Relaxed surfaces of BeCl2 (R3m)

Miller indices refer to the conventional cell with roughly a = 3.4 Å, c = 17.1 Å. A slab's termination, or an adsorbate's site, needn't be the most stable one. Unless it was free, the lattice is the bulk crystal's, which may come from another functional.

A (10-14) slab (7 Be and 14 Cl atoms), relaxed in r2SCAN+rVV10 with the first 11 atoms held:
21
Lattice="3.4259 0 0 0 6.9322 0 0 0 30.5462" pbc="T T F"
Cl 0 1.53 11.594
Cl 0 4.926 11.643
Be 0 3.427 12.684
Cl 1.713 3.223 14.031
Cl 1.713 6.619 14.079
Be 1.713 5.12 15.121
Cl 0 1.38 16.516
Cl 0 4.916 16.467
Be 0 6.813 17.557
Cl 1.713 6.609 18.903
Cl 1.713 3.073 18.952
Cl 0 5.453 6.651
Be 0 6.088 8.326
Cl 1.713 2.972 8.946
Cl 1.713 6.61 9.373
Be 1.713 1.769 10.332
Be 1.713 1.691 20.174
Cl 0 1.308 21.284
Cl 0 4.84 22.07
Be 0 3.383 23.181
Cl 1.713 2.672 24.058

A (11-20) slab (10 Be and 20 Cl atoms), relaxed in r2SCAN+rVV10 with the first 12 atoms held:
30
Lattice="5.9338 0 0 1.9779 5.6926 0 0 0 28.9566" pbc="T T F"
Be 2.967 0.05 11.909
Cl 2.967 1.875 11.909
Cl 6.923 4.807 11.909
Be 5.934 0.05 13.622
Cl 5.934 1.875 13.622
Cl 3.956 4.807 13.622
Be 2.967 0.05 15.335
Cl 2.967 1.875 15.335
Cl 6.923 4.807 15.335
Be 5.934 0.05 17.048
Cl 5.934 1.875 17.048
Cl 3.956 4.807 17.048
Cl 7.533 5.456 5.707
Cl 4.572 3.533 6.534
Be 3.118 4.932 7.029
Be 6.008 4.947 7.038
Cl 2.586 0.664 7.458
Cl 1.587 4.221 8.412
Cl 5.711 1.582 9.639
Be 2.149 5.57 10.273
Cl 3.978 4.741 10.42
Cl 6.945 4.741 18.536
Be 5.116 5.57 18.683
Cl 2.744 1.582 19.318
Cl 4.554 4.221 20.545
Cl 5.553 0.664 21.499
Be 3.041 4.947 21.918
Be 6.085 4.932 21.928
Cl 1.605 3.533 22.422
Cl 4.566 5.456 23.249

A (02-21) slab (10 Be and 20 Cl atoms), relaxed in r2SCAN+rVV10 with the first 12 atoms held:
30
Lattice="3.4259 0 0 -1.713 11.4281 0 0 0 27.5726" pbc="T T F"
Cl 1.713 4.361 11.204
Be 1.713 10.964 11.777
Cl 0 1.355 11.935
Cl 0 9.946 12.682
Be 1.713 5.122 13.255
Cl 1.713 6.94 13.413
Cl 0 4.104 14.159
Be 0 10.708 14.733
Cl 1.713 1.098 14.891
Cl 1.713 9.69 15.637
Be 0 4.865 16.211
Cl 0 6.683 16.369
Cl 1.713 2.726 5.832
Cl 0 10.213 6.994
Be 1.713 2.966 7.623
Cl 0 4.308 8.286
Be 0 11.037 8.603
Cl 1.713 1.555 9.059
Cl 1.713 10.197 9.905
Be 0 5.258 10.093
Cl 0 7.095 10.14
Cl 1.713 3.923 17.075
Be 1.713 10.07 17.574
Cl 0 0.656 18.086
Cl 0 9.421 18.553
Be 1.713 0.169 19.311
Be 1.713 4.723 19.483
Cl 1.713 6.566 19.651
Cl 0 3.669 19.969
Cl 1.713 0.405 21.094

A (10-11) slab (12 Be and 24 Cl atoms), relaxed in r2SCAN+rVV10 with the first 16 atoms held:
36
Lattice="3.4259 0 0 0 11.5558 0 0 0 31.0788" pbc="T T F"
Be 1.713 0.557 11.482
Be 0 6.335 11.482
Cl 1.713 5.582 12.616
Cl 0 11.36 12.616
Cl 0 2.863 14.092
Cl 1.713 8.641 14.092
Be 0 1.065 14.405
Be 1.713 6.843 14.405
Cl 1.713 0.312 15.539
Cl 0 6.09 15.539
Cl 1.713 3.371 17.016
Cl 0 9.149 17.016
Be 1.713 1.573 17.328
Be 0 7.351 17.328
Cl 0 0.82 18.463
Cl 1.713 6.598 18.463
Cl 0 10.827 6.898
Cl 1.713 4.843 7.036
Be 0 0.27 8.422
Cl 0 2.303 8.371
Be 1.713 3.896 8.614
Cl 1.713 11.115 9.734
Cl 0 4.985 9.933
Cl 0 8.136 11.095
Cl 1.713 2.398 11.344
Be 0 1.787 20.199
Cl 0 3.832 20.186
Cl 1.713 9.727 20.32
Be 1.713 7.846 20.387
Cl 0 7.023 21.241
Cl 1.713 1.411 21.29
Be 1.713 3.641 21.495
Cl 1.713 4.329 23.167
Cl 0 0.029 23.881
Be 0 9.751 23.864
Cl 1.713 8.656 24.014
